Relaxed crystal structures

ScS (P63/mmc), relaxed in r2SCAN:
{"group": "P6_3/mmc", "cell": {"a": 3.65, "c": 18.458}, "sites": [["Sc", "2a", 0, 0, 0], ["Sc", "4f", "1/3", "2/3", 0.8373], ["S", "2b", 0, 0, 0.25], ["S", "4f", "1/3", "2/3", 0.082]]}

Sc7S8 (Fm-3m), relaxed in r2SCAN:
{"group": "Fm-3m", "cell": {"a": 10.388}, "sites": [["Sc", "4b", 0.5, 0.5, 0.5], ["Sc", "24d", 0, 0.25, 0.25], ["S", "8c", 0.25, 0.25, 0.25], ["S", "24e", 0.2502, 0, 0]]}

Sc4S3 (R-3m), relaxed in r2SCAN:
{"group": "R-3m", "cell": {"a": 3.611, "c": 35.248}, "sites": [["S", "3a", 0, 0, 0], ["S", "6c", 0, 0, 0.2461], ["Sc", "6c", 0, 0, 0.379], ["Sc", "6c", 0, 0, 0.1296]]}

Sc3S4 (I-43d), relaxed in r2SCAN:
{"group": "I-43d", "cell": {"a": 7.944}, "sites": [["Sc", "12a", 0.375, 0, 0.25], ["S", "16c", 0.0623, 0.0623, 0.0623]]}

ScS (P63/mmc), relaxed in r2SCAN:
{"group": "P6_3/mmc", "cell": {"a": 3.663, "c": 24.427}, "sites": [["Sc", "4f", "1/3", "2/3", 0.565], ["Sc", "4e", 0, 0, 0.1827], ["S", "2a", 0, 0, 0], ["S", "4f", "1/3", "2/3", 0.1239], ["S", "2d", "1/3", "2/3", 0.75]]}
